Relaxed structures: I-42d CuAlTe2(103) on Fd-3m Si(100)

2 cells of CuAlTe2(103) on 9 of Si(100), with [3-1-1] along [011]; the film is strained by +3.8% and −1.8% in the plane and −0.7% along its normal. The learned potential PET-MAD placed the film on the substrate, for up to three pairs of terminations. DFT then relaxed up to 6 Å on each side of the interface, with the rest of the substrate held and the rest of the film rigid, and the same atoms of each slab alone.

The interface (24 Al, 24 Cu, 18 H, 153 Si and 48 Te atoms), relaxed in r2SCAN+rVV10:
267
Lattice="-11.5209 0 0 -3.8403 -11.5209 0 0 0 57.6" pbc="T T F"
H -13.438 -9.861 7.192
H -9.598 -9.861 7.192
H -5.758 -9.861 7.192
H -13.438 -6.021 7.192
H -9.598 -6.021 7.192
H -5.758 -6.021 7.192
H -9.598 -2.181 7.192
H -5.758 -2.181 7.192
H -1.918 -2.181 7.192
H -13.447 -7.83 8.342
H -9.606 -7.83 8.342
H -5.766 -7.83 8.342
H -9.606 -3.99 8.342
H -5.766 -3.99 8.342
H -1.926 -3.99 8.342
H -9.606 -0.15 8.342
H -5.766 -0.15 8.342
H -1.926 -0.15 8.342
Si -13.441 -9.298 8.566
Si -9.601 -9.298 8.566
Si -5.761 -9.298 8.566
Si -9.601 -5.457 8.566
Si -5.761 -5.457 8.566
Si -1.92 -5.457 8.566
Si -9.601 -1.617 8.566
Si -5.761 -1.617 8.566
Si -1.92 -1.617 8.566
Si -11.522 -9.625 9.857
Si -7.682 -9.625 9.857
Si -3.842 -9.625 9.857
Si -11.522 -5.785 9.857
Si -7.682 -5.785 9.857
Si -3.842 -5.785 9.857
Si -11.522 -1.945 9.857
Si -7.682 -1.945 9.857
Si -3.842 -1.945 9.857
Si -11.521 -7.703 11.213
Si -7.68 -7.703 11.213
Si -3.84 -7.703 11.213
Si -11.521 -3.863 11.213
Si -7.68 -3.863 11.213
Si -3.84 -3.863 11.213
Si -11.521 -0.022 11.213
Si -7.68 -0.022 11.213
Si -3.84 -0.022 11.213
Si -13.441 -11.519 12.569
Si -9.601 -11.519 12.569
Si -5.761 -11.519 12.569
Si -13.441 -7.679 12.569
Si -9.601 -7.679 12.569
Si -5.761 -7.679 12.569
Si -9.601 -3.838 12.569
Si -5.761 -3.838 12.569
Si -1.921 -3.838 12.569
Si -13.441 -9.601 13.924
Si -9.601 -9.601 13.924
Si -5.76 -9.601 13.924
Si -9.601 -5.76 13.924
Si -5.76 -5.76 13.924
Si -1.92 -5.76 13.924
Si -9.601 -1.92 13.924
Si -5.76 -1.92 13.924
Si -1.92 -1.92 13.924
Si -11.521 -9.601 15.281
Si -7.681 -9.601 15.281
Si -3.84 -9.601 15.281
Si -11.521 -5.76 15.281
Si -7.681 -5.76 15.281
Si -3.84 -5.76 15.281
Si -11.521 -1.92 15.281
Si -7.681 -1.92 15.281
Si -3.84 -1.92 15.281
Si -11.521 -7.681 16.639
Si -7.681 -7.681 16.639
Si -3.84 -7.681 16.639
Si -11.521 -3.84 16.639
Si -7.681 -3.84 16.639
Si -3.84 -3.84 16.639
Si -7.681 0 16.639
Si -3.84 0 16.639
Si 0 0 16.639
Si -13.441 -7.681 17.997
Si -9.601 -7.681 17.997
Si -5.76 -7.681 17.997
Si -9.601 -3.84 17.997
Si -5.76 -3.84 17.997
Si -1.92 -3.84 17.997
Si -9.601 0 17.997
Si -5.76 0 17.997
Si -1.92 0 17.997
Si -13.441 -9.601 19.355
Si -9.601 -9.601 19.355
Si -5.76 -9.601 19.355
Si -9.601 -5.76 19.355
Si -5.76 -5.76 19.355
Si -1.92 -5.76 19.355
Si -9.601 -1.92 19.355
Si -5.76 -1.92 19.355
Si -1.92 -1.92 19.355
Si -11.521 -9.601 20.713
Si -7.681 -9.601 20.713
Si -3.84 -9.601 20.713
Si -11.521 -5.76 20.713
Si -7.681 -5.76 20.713
Si -3.84 -5.76 20.713
Si -11.521 -1.92 20.713
Si -7.681 -1.92 20.713
Si -3.84 -1.92 20.713
Si -11.521 -7.681 22.07
Si -7.681 -7.681 22.07
Si -3.84 -7.681 22.07
Si -11.521 -3.84 22.07
Si -7.681 -3.84 22.07
Si -3.84 -3.84 22.07
Si -7.681 0 22.07
Si -3.84 0 22.07
Si 0 0 22.07
Si -13.441 -7.681 23.428
Si -9.601 -7.681 23.428
Si -5.76 -7.681 23.428
Si -9.601 -3.84 23.428
Si -5.76 -3.84 23.428
Si -1.92 -3.84 23.428
Si -9.601 0 23.428
Si -5.76 0 23.428
Si -1.92 0 23.428
Si -13.441 -9.601 24.786
Si -9.601 -9.601 24.786
Si -5.76 -9.601 24.786
Si -9.601 -5.76 24.786
Si -5.76 -5.76 24.786
Si -1.92 -5.76 24.786
Si -9.601 -1.92 24.786
Si -5.76 -1.92 24.786
Si -1.92 -1.92 24.786
Si -7.679 -9.701 26.103
Si -11.514 -9.529 26.073
Si -11.508 -5.653 26.13
Si -11.514 -1.901 26.144
Si -7.669 -1.924 26.087
Si -3.852 -9.605 26.194
Si -7.68 -5.831 26.155
Si -3.868 -5.78 26.184
Si -3.855 -1.938 26.239
Si -11.457 -11.465 27.327
Si -11.511 -7.59 27.394
Si -7.681 -3.851 27.422
Si -7.673 -7.846 27.46
Si -11.488 -0.025 27.543
Si -7.646 -11.495 27.616
Si -3.919 -7.688 27.592
Si -3.938 -3.906 27.612
Si -11.548 -3.763 27.571
Si -13.288 -11.443 28.731
Si -9.614 -7.757 28.761
Si -13.39 -7.655 28.768
Si -9.546 -3.754 28.834
Si -9.683 -11.516 28.862
Si -1.988 -3.758 28.926
Si -5.887 -7.785 29
Si -5.925 -3.891 28.983
Si -1.84 -0.029 28.976
Si -9.136 -5.792 29.895
Si -12.802 -9.536 30.05
Si -8.789 -1.802 29.975
Si -10.386 -9.586 30.118
Si -13.25 -5.743 30.137
Si -6.678 -5.883 30.156
Si -6.349 -1.891 30.213
Si -2.357 -1.917 30.336
Si -5.212 -9.654 30.387
Al -3.053 -8.897 31.584
Te -11.092 -6.203 31.573
Al -4.472 -1.276 31.802
Al -0.783 -1.46 32.084
Te -9.76 -1.014 32.136
Te -3.341 -6.041 32.192
Te -6.172 -10.806 32.548
Al -6.192 -5.967 32.51
Te -9.879 -10.281 32.687
Te -7.924 -4.058 33.006
Cu -12.127 -10.958 33.58
Cu -10.289 -4.886 33.629
Te -12.177 -3.216 34.047
Te -13.978 -9.277 34.121
Cu -2.991 -4.293 34.213
Te -4.446 -2.159 34.429
Cu -4.94 -9.708 34.539
Te -6.442 -7.655 34.597
Al -8.92 -8.742 34.872
Al -6.899 -2.935 35.068
Te -10.471 -6.691 35.469
Te -8.505 -0.966 35.632
Al -12.951 -7.614 35.874
Al -11.035 -1.823 35.931
Te -3.108 -5.669 36.342
Te -5.071 -11.417 36.404
Cu -3.655 -0.863 36.597
Cu -5.506 -6.534 36.717
Te -8.965 -10.315 37.127
Te -7.045 -4.555 37.127
Cu -11.411 -11.142 37.509
Cu -9.491 -5.381 37.509
Te -13.002 -9.183 37.995
Te -11.082 -3.422 37.995
Al -3.98 -10.042 38.349
Al -2.06 -4.281 38.349
Te -5.576 -8.009 38.789
Te -3.656 -2.249 38.789
Al -8.035 -8.95 39.183
Al -6.115 -3.19 39.183
Te -9.651 -6.922 39.568
Te -7.731 -1.162 39.568
Cu -12.059 -7.842 39.998
Cu -10.139 -2.081 39.998
Te -2.152 -5.889 40.426
Te -0.232 -0.129 40.426
Cu -4.598 -6.716 40.808
Cu -2.678 -0.955 40.808
Te -8.109 -10.517 41.294
Te -6.189 -4.757 41.294
Al -10.608 -11.376 41.649
Al -8.688 -5.616 41.649
Te -12.204 -9.344 42.088
Te -10.284 -3.583 42.088
Al -14.663 -10.284 42.482
Al -12.743 -4.524 42.482
Te -4.759 -8.257 42.867
Te -2.838 -2.496 42.867
Cu -7.166 -9.176 43.297
Cu -5.246 -3.416 43.297
Te -8.78 -7.224 43.725
Te -6.86 -1.463 43.725
Cu -11.226 -8.05 44.107
Cu -9.306 -2.289 44.107
Te -12.817 -6.091 44.593
Te -10.897 -0.331 44.593
Al -3.795 -6.95 44.948
Al -1.875 -1.19 44.948
Te -7.311 -10.678 45.388
Te -5.391 -4.918 45.388
Al -7.833 -5.921 45.816
Al -5.913 -0.16 45.816
Te -11.352 -9.604 46.146
Te -9.431 -3.843 46.146
Cu -13.778 -10.566 46.701
Cu -11.858 -4.806 46.701
Te -3.919 -8.532 47.03
Te -1.999 -2.772 47.03
Cu -6.301 -9.757 47.607
Cu -4.38 -3.997 47.607
Te -7.882 -7.542 47.864
Te -5.962 -1.782 47.864
Al -10.444 -8.284 48.348
Al -3.183 -6.377 48.338
Al -8.524 -2.524 48.348
Al -1.262 -0.617 48.338
Cu -12.114 -10.366 48.556
Cu -10.194 -4.606 48.556
Te -12.115 -6.272 48.892
Te -10.195 -0.511 48.892
Cu -8.958 -11.363 49.29
Cu -7.038 -5.603 49.29
Te -6.553 -10.844 49.913
Te -4.632 -5.083 49.913
Te -10.559 -9.762 50.433
Te -8.639 -4.002 50.433

The strained slab of I-42d CuAlTe2(103) alone (24 Al, 24 Cu and 48 Te atoms), relaxed in r2SCAN+rVV10:
96
Lattice="-11.5209 0 0 -3.8403 -11.5209 0 0 0 33.6" pbc="T T F"
Te -11.289 -6.349 7.157
Te -9.37 -0.588 7.157
Te -5.814 -11.036 8.009
Te -3.894 -5.276 8.009
Al -13.374 -6.862 8.346
Al -11.455 -1.102 8.346
Te -9.88 -10.014 8.917
Te -7.959 -4.253 8.916
Cu -12.316 -11.063 9.301
Al -6.056 -5.923 9.276
Cu -10.395 -5.302 9.301
Al -4.136 -0.162 9.276
Te -13.844 -8.977 9.826
Te -11.924 -3.217 9.826
Cu -4.751 -9.939 10.127
Cu -2.831 -4.179 10.127
Te -6.377 -7.997 10.741
Te -4.457 -2.237 10.741
Al -8.982 -8.725 11.021
Al -7.061 -2.964 11.021
Te -10.479 -6.644 11.51
Te -8.559 -0.884 11.51
Al -12.921 -7.65 11.898
Al -11.002 -1.89 11.898
Te -4.944 -11.379 12.282
Te -3.023 -5.619 12.282
Cu -5.449 -6.529 12.664
Cu -3.529 -0.768 12.664
Te -8.96 -10.322 13.141
Te -7.04 -4.561 13.141
Cu -11.406 -11.148 13.523
Cu -9.486 -5.387 13.523
Te -12.998 -9.189 14.009
Te -11.077 -3.429 14.009
Al -3.975 -10.048 14.363
Al -2.055 -4.288 14.363
Te -5.571 -8.015 14.803
Te -3.651 -2.255 14.803
Al -8.03 -8.956 15.197
Al -6.11 -3.196 15.197
Te -9.647 -6.928 15.582
Te -7.727 -1.168 15.582
Cu -12.054 -7.848 16.012
Cu -10.134 -2.087 16.012
Te -2.148 -5.896 16.44
Te -0.228 -0.135 16.44
Cu -4.593 -6.722 16.822
Cu -2.673 -0.961 16.822
Te -8.105 -10.523 17.308
Te -6.185 -4.763 17.308
Al -10.604 -11.382 17.663
Al -8.683 -5.622 17.663
Te -12.199 -9.35 18.102
Te -10.279 -3.589 18.102
Al -14.659 -10.291 18.496
Al -12.739 -4.53 18.496
Te -4.754 -8.263 18.881
Te -2.834 -2.502 18.881
Cu -7.162 -9.182 19.311
Cu -5.242 -3.422 19.311
Te -8.776 -7.23 19.739
Te -6.856 -1.47 19.739
Cu -11.222 -8.056 20.121
Cu -9.301 -2.296 20.121
Te -12.813 -6.097 20.607
Te -10.893 -0.337 20.607
Al -3.791 -6.956 20.962
Al -1.871 -1.196 20.962
Te -7.307 -10.684 21.402
Te -5.387 -4.924 21.402
Al -7.829 -5.927 21.829
Al -5.909 -0.166 21.829
Te -11.347 -9.61 22.16
Te -9.427 -3.85 22.16
Cu -13.774 -10.572 22.715
Cu -11.853 -4.812 22.715
Te -3.915 -8.539 23.044
Te -1.994 -2.778 23.044
Cu -6.296 -9.764 23.621
Cu -4.376 -4.003 23.621
Te -7.878 -7.548 23.878
Te -5.957 -1.788 23.878
Al -10.439 -8.29 24.362
Al -3.178 -6.384 24.352
Al -8.519 -2.53 24.362
Al -1.258 -0.623 24.352
Cu -12.11 -10.373 24.57
Cu -10.19 -4.612 24.57
Te -12.11 -6.278 24.906
Te -10.19 -0.518 24.906
Cu -8.954 -11.37 25.304
Cu -7.034 -5.609 25.304
Te -6.548 -10.85 25.927
Te -4.628 -5.089 25.927
Te -10.555 -9.768 26.447
Te -8.634 -4.008 26.447

The interface (24 Al, 24 Cu, 18 H, 153 Si and 48 Te atoms), relaxed in r2SCAN+rVV10:
267
Lattice="-11.5209 0 0 -3.8403 -11.5209 0 0 0 57.6" pbc="T T F"
H -13.438 -9.861 6.938
H -9.598 -9.861 6.938
H -5.758 -9.861 6.938
H -13.438 -6.021 6.938
H -9.598 -6.021 6.938
H -5.758 -6.021 6.938
H -9.598 -2.181 6.938
H -5.758 -2.181 6.938
H -1.918 -2.181 6.938
H -13.447 -7.83 8.088
H -9.606 -7.83 8.088
H -5.766 -7.83 8.088
H -9.606 -3.99 8.088
H -5.766 -3.99 8.088
H -1.926 -3.99 8.088
H -9.606 -0.15 8.088
H -5.766 -0.15 8.088
H -1.926 -0.15 8.088
Si -13.441 -9.298 8.312
Si -9.601 -9.298 8.312
Si -5.761 -9.298 8.312
Si -9.601 -5.457 8.312
Si -5.761 -5.457 8.312
Si -1.92 -5.457 8.312
Si -9.601 -1.617 8.312
Si -5.761 -1.617 8.312
Si -1.92 -1.617 8.312
Si -11.522 -9.625 9.603
Si -7.682 -9.625 9.603
Si -3.842 -9.625 9.603
Si -11.522 -5.785 9.603
Si -7.682 -5.785 9.603
Si -3.842 -5.785 9.603
Si -11.522 -1.945 9.603
Si -7.682 -1.945 9.603
Si -3.842 -1.945 9.603
Si -11.521 -7.703 10.96
Si -7.68 -7.703 10.96
Si -3.84 -7.703 10.96
Si -11.521 -3.863 10.96
Si -7.68 -3.863 10.96
Si -3.84 -3.863 10.96
Si -11.521 -0.022 10.96
Si -7.68 -0.022 10.96
Si -3.84 -0.022 10.96
Si -13.441 -11.519 12.316
Si -9.601 -11.519 12.316
Si -5.761 -11.519 12.316
Si -13.441 -7.679 12.316
Si -9.601 -7.679 12.316
Si -5.761 -7.679 12.316
Si -9.601 -3.838 12.316
Si -5.761 -3.838 12.316
Si -1.921 -3.838 12.316
Si -13.441 -9.601 13.67
Si -9.601 -9.601 13.67
Si -5.76 -9.601 13.67
Si -9.601 -5.76 13.67
Si -5.76 -5.76 13.67
Si -1.92 -5.76 13.67
Si -9.601 -1.92 13.67
Si -5.76 -1.92 13.67
Si -1.92 -1.92 13.67
Si -11.521 -9.601 15.028
Si -7.681 -9.601 15.028
Si -3.84 -9.601 15.028
Si -11.521 -5.76 15.028
Si -7.681 -5.76 15.028
Si -3.84 -5.76 15.028
Si -11.521 -1.92 15.028
Si -7.681 -1.92 15.028
Si -3.84 -1.92 15.028
Si -11.521 -7.681 16.386
Si -7.681 -7.681 16.386
Si -3.84 -7.681 16.386
Si -11.521 -3.84 16.386
Si -7.681 -3.84 16.386
Si -3.84 -3.84 16.386
Si -7.681 0 16.386
Si -3.84 0 16.386
Si 0 0 16.386
Si -13.441 -7.681 17.744
Si -9.601 -7.681 17.744
Si -5.76 -7.681 17.744
Si -9.601 -3.84 17.744
Si -5.76 -3.84 17.744
Si -1.92 -3.84 17.744
Si -9.601 0 17.744
Si -5.76 0 17.744
Si -1.92 0 17.744
Si -13.441 -9.601 19.101
Si -9.601 -9.601 19.101
Si -5.76 -9.601 19.101
Si -9.601 -5.76 19.101
Si -5.76 -5.76 19.101
Si -1.92 -5.76 19.101
Si -9.601 -1.92 19.101
Si -5.76 -1.92 19.101
Si -1.92 -1.92 19.101
Si -11.521 -9.601 20.459
Si -7.681 -9.601 20.459
Si -3.84 -9.601 20.459
Si -11.521 -5.76 20.459
Si -7.681 -5.76 20.459
Si -3.84 -5.76 20.459
Si -11.521 -1.92 20.459
Si -7.681 -1.92 20.459
Si -3.84 -1.92 20.459
Si -11.521 -7.681 21.817
Si -7.681 -7.681 21.817
Si -3.84 -7.681 21.817
Si -11.521 -3.84 21.817
Si -7.681 -3.84 21.817
Si -3.84 -3.84 21.817
Si -7.681 0 21.817
Si -3.84 0 21.817
Si 0 0 21.817
Si -13.441 -7.681 23.175
Si -9.601 -7.681 23.175
Si -5.76 -7.681 23.175
Si -9.601 -3.84 23.175
Si -5.76 -3.84 23.175
Si -1.92 -3.84 23.175
Si -9.601 0 23.175
Si -5.76 0 23.175
Si -1.92 0 23.175
Si -13.441 -9.601 24.532
Si -9.601 -9.601 24.532
Si -5.76 -9.601 24.532
Si -9.601 -5.76 24.532
Si -5.76 -5.76 24.532
Si -1.92 -5.76 24.532
Si -9.601 -1.92 24.532
Si -5.76 -1.92 24.532
Si -1.92 -1.92 24.532
Si -3.821 -1.926 25.834
Si -3.831 -9.678 25.883
Si -7.679 -9.58 25.857
Si -11.538 -9.483 25.88
Si -7.688 -5.782 25.877
Si -3.824 -5.716 25.904
Si -11.528 -2.036 25.914
Si -7.688 -1.889 25.904
Si -11.541 -5.725 26.003
Si -3.769 -0.003 27.126
Si -11.544 -11.393 27.163
Si -3.804 -7.717 27.161
Si -7.724 -3.864 27.225
Si -11.479 -0.124 27.215
Si -7.768 -7.694 27.257
Si -3.75 -3.752 27.278
Si -11.609 -7.643 27.401
Si -11.561 -3.845 27.5
Si -9.543 -11.445 28.377
Si -5.763 -7.68 28.472
Si -5.735 -3.823 28.5
Si -1.905 -0.068 28.546
Si -9.562 -0.061 28.582
Si -9.657 -7.754 28.729
Si -13.598 -7.654 28.778
Si -9.509 -3.814 28.764
Si -2.022 -3.725 28.938
Si -6.409 -1.832 29.543
Si -5.106 -9.627 29.592
Si -5.207 -5.757 29.666
Si -14.236 -9.71 29.801
Si -8.984 -9.731 29.879
Si -8.808 -1.868 29.924
Si -2.816 -5.76 30.047
Si -9.482 -5.808 30.053
Si -2.34 -1.643 30.231
Cu -6.995 -8.956 30.768
Cu -4.515 -1.578 31.08
Te -7.229 -6.161 31.338
Te -10.171 -11.311 31.724
Cu -8.819 -1.016 32.012
Cu -10.377 -6.308 32.081
Te -11.752 -4.22 32.172
Al -1.113 -0.411 32.201
Te -14.09 -10.466 32.287
Al -2.542 -5.379 32.462
Te -4.413 -3.478 32.953
Te -6.255 -9.668 33.098
Al -6.778 -4.513 33.454
Al -8.767 -10.209 33.625
Te -10.465 -8.16 33.818
Te -8.491 -2.574 33.943
Cu -12.902 -9.097 34.227
Cu -10.882 -3.427 34.39
Te -2.927 -7.081 34.535
Te -1.015 -1.508 34.679
Cu -5.302 -8.095 34.993
Cu -3.441 -2.304 35.045
Te -6.905 -6.138 35.523
Te -5.023 -0.353 35.621
Al -9.429 -6.919 35.916
Al -7.515 -1.17 35.928
Te -12.963 -10.646 36.288
Te -11.036 -4.938 36.402
Al -1.981 -5.866 36.722
Al -0.061 -0.105 36.722
Te -5.517 -9.598 37.107
Te -3.597 -3.838 37.107
Cu -7.925 -10.518 37.537
Cu -6.005 -4.757 37.537
Te -9.539 -8.565 37.965
Te -7.619 -2.805 37.965
Cu -11.985 -9.392 38.347
Cu -10.065 -3.631 38.347
Te -13.576 -7.433 38.833
Te -11.656 -1.672 38.833
Al -4.554 -8.292 39.188
Al -2.634 -2.531 39.188
Te -6.15 -6.259 39.628
Te -4.23 -0.499 39.628
Al -8.609 -7.2 40.021
Al -6.689 -1.44 40.021
Te -12.146 -10.932 40.407
Te -10.225 -5.172 40.407
Cu -12.633 -6.092 40.836
Cu -10.713 -0.331 40.836
Te -4.646 -9.9 41.264
Te -2.726 -4.139 41.264
Cu -7.092 -10.726 41.646
Cu -5.172 -4.965 41.646
Te -8.684 -8.767 42.132
Te -6.763 -3.007 42.132
Al -11.182 -9.626 42.487
Al -9.262 -3.866 42.487
Te -12.778 -7.594 42.927
Te -10.858 -1.833 42.927
Al -3.716 -8.534 43.321
Al -1.796 -2.774 43.321
Te -5.333 -6.506 43.706
Te -3.413 -0.746 43.706
Cu -7.74 -7.426 44.136
Cu -5.82 -1.666 44.136
Te -11.275 -11.234 44.564
Te -9.354 -5.474 44.564
Cu -11.8 -6.3 44.946
Cu -9.88 -0.539 44.946
Te -3.793 -10.093 45.439
Te -1.873 -4.333 45.439
Al -6.286 -10.998 45.779
Al -4.365 -5.237 45.779
Te -7.827 -8.926 46.222
Te -5.907 -3.166 46.222
Al -10.252 -9.916 46.642
Al -8.332 -4.156 46.642
Te -12.001 -7.942 46.943
Te -10.081 -2.181 46.943
Cu -14.393 -8.862 47.547
Cu -12.473 -3.101 47.547
Te -4.459 -6.796 47.879
Te -2.539 -1.035 47.879
Cu -6.898 -7.875 48.407
Al -11.001 -6.052 48.382
Cu -4.978 -2.115 48.407
Al -9.081 -0.292 48.382
Te -10.403 -11.436 48.754
Te -8.483 -5.676 48.754
Al -5.51 -10.578 49.373
Al -3.59 -4.817 49.373
Te -14.444 -10.258 49.742
Te -12.524 -4.497 49.742
Te -6.931 -9.051 50.653
Te -5.011 -3.29 50.653

The strained slab of I-42d CuAlTe2(103) alone (24 Al, 24 Cu and 48 Te atoms), relaxed in r2SCAN+rVV10:
96
Lattice="-11.5209 0 0 -3.8403 -11.5209 0 0 0 33.6" pbc="T T F"
Te -9.839 -11.446 7.083
Te -7.902 -5.652 7.064
Te -11.93 -4.54 7.742
Te -13.86 -10.278 7.754
Cu -10.066 -6.139 8.344
Cu -8.178 -0.371 8.357
Te -6.45 -9.327 8.566
Te -4.508 -3.554 8.571
Al -4.413 -10.84 9.067
Al -8.881 -10.318 9.143
Al -2.485 -5.09 9.061
Al -6.945 -4.541 9.138
Cu -7.88 -7.091 9.168
Cu -6.029 -1.356 9.204
Te -10.507 -8.27 9.717
Te -8.6 -2.516 9.727
Cu -13.048 -9.306 9.966
Cu -11.164 -3.567 9.964
Te -2.98 -7.181 10.535
Te -1.06 -1.417 10.533
Cu -5.562 -8.139 10.716
Cu -3.634 -2.374 10.726
Te -6.948 -6.042 11.41
Te -5.028 -0.283 11.413
Al -9.466 -6.927 11.713
Al -7.548 -1.166 11.714
Te -12.955 -10.623 12.179
Te -11.037 -4.865 12.18
Al -1.971 -5.821 12.575
Al -0.05 -0.06 12.575
Te -5.507 -9.553 12.96
Te -3.587 -3.793 12.96
Cu -7.915 -10.473 13.39
Cu -5.994 -4.713 13.39
Te -9.529 -8.521 13.818
Te -7.609 -2.76 13.818
Cu -11.974 -9.347 14.2
Cu -10.054 -3.586 14.2
Te -13.566 -7.388 14.686
Te -11.646 -1.627 14.686
Al -4.544 -8.247 15.041
Al -2.623 -2.486 15.041
Te -6.139 -6.214 15.481
Te -4.219 -0.454 15.481
Al -8.599 -7.155 15.874
Al -6.679 -1.395 15.874
Te -12.135 -10.888 16.26
Te -10.215 -5.127 16.26
Cu -12.623 -6.047 16.689
Cu -10.702 -0.286 16.689
Te -4.636 -9.855 17.117
Te -2.716 -4.094 17.117
Cu -7.082 -10.681 17.499
Cu -5.162 -4.921 17.499
Te -8.673 -8.722 17.985
Te -6.753 -2.962 17.985
Al -11.172 -9.581 18.34
Al -9.252 -3.821 18.34
Te -12.768 -7.549 18.78
Te -10.848 -1.788 18.78
Al -3.706 -8.49 19.174
Al -1.786 -2.729 19.174
Te -5.322 -6.462 19.559
Te -3.402 -0.701 19.559
Cu -7.73 -7.381 19.989
Cu -5.81 -1.621 19.989
Te -11.264 -11.189 20.417
Te -9.344 -5.429 20.417
Cu -11.79 -6.255 20.799
Cu -9.87 -0.495 20.799
Te -3.783 -10.048 21.292
Te -1.863 -4.288 21.292
Al -6.275 -10.953 21.632
Al -4.355 -5.192 21.632
Te -7.817 -8.881 22.075
Te -5.896 -3.121 22.075
Al -10.242 -9.871 22.494
Al -8.322 -4.111 22.494
Te -11.991 -7.897 22.796
Te -10.071 -2.136 22.796
Cu -14.382 -8.817 23.4
Cu -12.462 -3.057 23.4
Te -4.449 -6.751 23.732
Te -2.528 -0.991 23.732
Al -10.99 -6.007 24.235
Al -9.07 -0.247 24.235
Cu -6.888 -7.83 24.26
Cu -4.967 -2.07 24.26
Te -10.393 -11.392 24.607
Te -8.472 -5.631 24.607
Al -5.5 -10.533 25.226
Al -3.579 -4.772 25.226
Te -14.433 -10.213 25.596
Te -12.513 -4.453 25.596
Te -6.921 -9.006 26.506
Te -5 -3.245 26.506
